Relaxed surfaces of YbCN2 (R-3m)

Miller indices refer to the conventional cell with roughly a = 3.7 Å, c = 14.8 Å. A slab's termination, or an adsorbate's site, needn't be the most stable one. Unless it was free, the lattice is the bulk crystal's, which may come from another functional.

A (10-10) slab (11 C, 22 N and 11 Yb atoms), relaxed in r2SCAN:
44
Lattice="3.6442 0 0 0 14.8303 0 0 0 25.7599" pbc="T T F"
Yb 0 0.251 7.699
N 0 6.026 7.721
C 0 7.275 7.81
N 0 8.47 7.933
Yb 1.822 4.987 8.555
N 1.822 13.814 8.573
C 1.822 12.587 8.835
N 1.822 11.409 9.103
Yb 0 9.929 9.579
C 0 2.476 9.817
N 0 3.695 9.754
N 0 1.238 9.86
N 1.822 6.215 10.707
C 1.822 7.453 10.744
N 1.822 8.677 10.798
Yb 1.822 14.811 10.831
Yb 0 4.997 11.758
N 0 11.123 11.901
C 0 12.345 11.884
N 0 13.583 11.861
N 1.822 3.703 12.823
N 1.822 1.24 12.937
C 1.822 2.472 12.88
Yb 1.822 9.887 12.88
N 0 6.191 13.899
C 0 7.429 13.876
N 0 8.65 13.858
Yb 0 14.776 14.001
Yb 1.822 4.962 14.929
N 1.822 11.097 14.962
C 1.822 12.321 15.016
N 1.822 13.558 15.053
C 0 2.468 15.943
N 0 3.705 15.9
N 0 1.248 16.006
Yb 0 9.845 16.181
N 1.822 8.365 16.657
C 1.822 7.187 16.925
N 1.822 5.96 17.187
Yb 1.822 14.786 17.205
N 0 11.304 17.826
C 0 12.499 17.95
N 0 13.748 18.039
Yb 0 4.693 18.061

A (01-15) slab (14 C, 28 N and 14 Yb atoms), relaxed in r2SCAN with the first 22 atoms held:
56
Lattice="3.6442 0 0 0 14.4367 0 0 0 30.3694" pbc="T T F"
N 0 1.323 12.841
N 1.822 8.542 12.841
Yb 1.822 2.938 13.023
Yb 0 10.156 13.023
N 0 4.553 13.205
N 1.822 11.771 13.205
C 0 5.397 14.104
C 1.822 12.616 14.104
N 0 6.242 15.003
N 1.822 13.46 15.003
Yb 0 0.638 15.185
Yb 1.822 7.857 15.185
N 1.822 2.253 15.367
N 0 9.471 15.367
C 1.822 3.098 16.265
C 0 10.316 16.265
N 1.822 3.942 17.164
N 0 11.16 17.164
Yb 0 5.557 17.346
Yb 1.822 12.775 17.346
N 1.822 7.172 17.528
N 0 14.39 17.528
N 0 6.425 7.476
C 0 5.724 8.428
Yb 1.822 7.687 8.621
Yb 0 0.129 8.755
N 1.822 13.397 8.781
N 0 9.082 8.975
N 1.822 1.886 9.094
C 0 9.939 9.842
C 1.822 2.772 9.902
Yb 1.822 12.43 10.641
N 0 10.788 10.737
N 1.822 3.695 10.769
Yb 0 5.189 10.823
N 1.822 6.932 10.968
N 0 13.939 11.195
C 1.822 7.737 11.899
C 0 0.404 12.009
C 0 0.872 18.361
C 1.822 7.977 18.47
N 0 1.774 19.174
N 1.822 8.781 19.401
Yb 0 10.525 19.546
N 0 4.926 19.632
N 1.822 12.018 19.601
Yb 1.822 3.283 19.729
C 0 5.774 20.527
C 1.822 12.941 20.467
N 1.822 13.827 21.275
N 0 6.631 21.395
Yb 0 1.148 21.614
N 1.822 2.316 21.588
Yb 1.822 8.026 21.748
C 0 9.99 21.942
N 0 9.288 22.894

A (10-17) slab (14 C, 28 N and 14 Yb atoms), relaxed in r2SCAN with the first 18 atoms held:
56
Lattice="7.2884 0 0 -1.8221 8.8693 0 0 0 27.5531" pbc="T T F"
C 0 2.116 12.018
C 3.644 2.116 12.018
N 1.822 5.424 12.753
N 5.466 5.424 12.753
Yb 1.822 7.861 12.897
Yb 5.466 7.861 12.897
N 0 1.429 13.041
N 3.644 1.429 13.041
C 1.822 4.736 13.777
C 5.466 4.736 13.777
N 0 8.044 14.512
N 3.644 8.044 14.512
Yb 1.822 1.612 14.656
Yb 5.466 1.612 14.656
N 1.822 4.049 14.8
N 5.466 4.049 14.8
C 0 7.357 15.536
C 3.644 7.357 15.536
N -0.263 1.994 7.998
Yb 5.066 8.769 7.968
N 3.299 3.63 8.083
C 2.626 4.425 8.716
C 5.325 6.219 8.845
Yb 5.307 2.67 9.09
Yb 1.459 2.335 9.189
N 1.509 0.016 9.308
N 5.123 0.286 9.46
N 1.877 5.035 9.507
N 5.537 5.236 9.468
C -0.126 8.259 10.326
C 3.46 8.406 10.398
N -0.052 2.822 11.018
N 3.642 2.819 11.022
Yb 0.124 5.218 11.018
Yb 3.634 5.22 11.133
N 0.035 7.607 11.371
N 3.631 7.638 11.367
N 3.657 1.835 16.186
N -0.035 1.865 16.182
Yb 3.655 4.253 16.42
Yb -0.124 4.255 16.536
N 0.052 6.65 16.535
N 3.647 6.654 16.531
C 3.829 1.067 17.155
C 0.126 1.214 17.227
N 5.412 4.438 18.046
N 3.987 0.317 18.093
N 1.751 4.237 18.085
N 0.313 0.587 18.245
Yb -1.459 7.138 18.365
Yb 1.981 6.803 18.463
C 1.964 3.254 18.708
C 4.662 5.048 18.837
N 3.989 5.843 19.471
Yb 2.223 0.704 19.585
N 0.263 7.478 19.555

A (02-21) slab (16 C, 32 N and 16 Yb atoms), relaxed in r2SCAN with the first 22 atoms held:
64
Lattice="3.6442 0 0 0 19.8853 0 0 0 27.793" pbc="T T F"
N 1.822 8.266 11.673
N 0 18.208 11.673
Yb 0 4.47 12.327
Yb 1.822 14.413 12.327
N 1.822 0.675 12.981
N 0 10.618 12.981
C 1.822 1.901 13.112
C 0 11.844 13.112
N 1.822 3.128 13.242
N 0 13.07 13.242
Yb 1.822 9.275 13.896
Yb 0 19.217 13.896
N 0 5.479 14.551
N 1.822 15.422 14.551
C 0 6.706 14.681
C 1.822 16.648 14.681
N 0 7.932 14.812
N 1.822 17.875 14.812
Yb 1.822 4.137 15.466
Yb 0 14.079 15.466
N 0 0.341 16.12
N 1.822 10.284 16.12
Yb 0 0.301 7.644
N 0 5.953 8.385
N 1.822 18.767 8.419
N 1.822 16.305 8.513
C 1.822 17.522 8.467
C 0 7.193 8.566
N 0 8.376 8.776
Yb 1.822 4.849 9.128
Yb 0 14.955 9.243
N 0 0.986 9.927
N 1.822 13.58 9.994
C 0 2.217 10.064
C 1.822 12.335 10.119
N 0 3.432 10.178
N 1.822 11.135 10.255
Yb 0 9.634 10.587
Yb 1.822 19.548 10.744
N 1.822 5.816 11.406
C 1.822 7.047 11.536
N 0 15.757 11.48
C 0 16.985 11.577
C 1.822 11.508 16.216
C 0 1.56 16.257
N 1.822 12.735 16.313
N 0 2.791 16.387
Yb 0 8.944 17.049
Yb 1.822 18.859 17.206
N 0 17.358 17.538
N 1.822 5.175 17.615
C 1.822 6.39 17.729
C 0 16.157 17.674
N 0 14.913 17.799
N 1.822 7.621 17.866
Yb 1.822 13.537 18.55
Yb 0 3.757 18.665
N 1.822 0.231 19.017
C 1.822 1.414 19.227
C 0 10.97 19.326
N 0 12.188 19.28
N 1.822 2.654 19.408
N 0 9.725 19.374
Yb 1.822 8.306 20.149
